Relaxed point defects in NdNi6Ge4 (P-6m2)

Each is one defect in a periodic cell, named by the atoms that it adds and removes. Nearby atoms may have rearranged, and its site needn't be the most stable one. Unless it was free, the lattice is the bulk crystal's, which may come from another functional.

One interstitial H atom (Ge24HNd6Ni36), relaxed in LDA with the lattice free:
67
Lattice="6.6718 -0.0054 7.5089 -3.3341 5.7969 7.503 -3.3286 -5.7982 7.5065" pbc="T T T"
Nd 0.004 0.009 3.745
Ge 0.005 -2.243 5.617
Ni -2.064 -1.178 5.61
Ni 2.08 -1.193 5.624
Ge -1.932 1.147 5.609
Ge 1.957 1.13 5.626
Ni 0.017 2.411 5.619
Ni -1.296 -3.105 7.483
Ni 1.29 -3.103 7.501
Ge 3.337 -1.923 7.502
Nd 0.002 0.007 7.496
Ni 3.349 0.441 7.5
Ni -2.037 2.702 7.492
Nd -3.32 5.722 7.495
H -2.763 -3.701 7.822
Ni -3.297 -3.394 9.311
Ge -1.331 -4.705 9.415
Ge -0.004 -2.246 9.374
Ni -2.066 -1.172 9.374
Ni 2.076 -1.202 9.378
Ni 4.6 -1.195 9.384
Ge -1.931 1.149 9.377
Ge 1.958 1.124 9.371
Ge 4.742 1.13 9.364
Ni 0.02 2.411 9.372
Ge -3.339 3.531 9.391
Ni -1.261 4.582 9.377
Ni -1.284 -3.131 11.246
Ni 1.298 -3.114 11.246
Ge -3.314 -1.942 11.238
Nd 0.004 0.006 11.248
Ni -3.321 0.43 11.246
Ni 3.348 0.431 11.242
Ni 2.045 2.678 11.238
Ni 4.636 2.682 11.243
Ni 0.046 -5.37 11.286
Ge 3.344 -1.942 11.256
Ni -4.625 2.675 11.261
Ni -2.033 2.687 11.257
Ge 0.01 3.868 11.252
Ge 0.002 -2.252 13.12
Ni -4.589 -1.209 13.112
Ni -2.065 -1.191 13.122
Ni 2.07 -1.19 13.091
Ge -4.704 1.112 13.121
Ge -1.938 1.133 13.13
Ge 1.949 1.138 13.116
Ni 0.003 2.411 13.127
Ge 3.333 3.528 13.108
Ni 1.267 4.606 13.129
Ge 1.423 -4.656 13.151
Ni 3.364 -3.378 13.172
Ni -1.285 -3.114 15.005
Ni 1.297 -3.085 15.002
Ge -3.324 -1.925 14.999
Ge 3.299 -1.777 14.994
Nd 0.012 0.004 14.999
Ni -3.322 0.434 15.009
Ni 3.342 0.521 15.002
Ni 2.04 2.698 15.003
Ge 0.009 -2.247 16.881
Ni -2.062 -1.192 16.878
Ni 2.081 -1.194 16.907
Ge -1.925 1.133 16.881
Ge 1.949 1.132 16.887
Ni 0.009 2.409 16.88
Nd 0.006 0.006 18.764
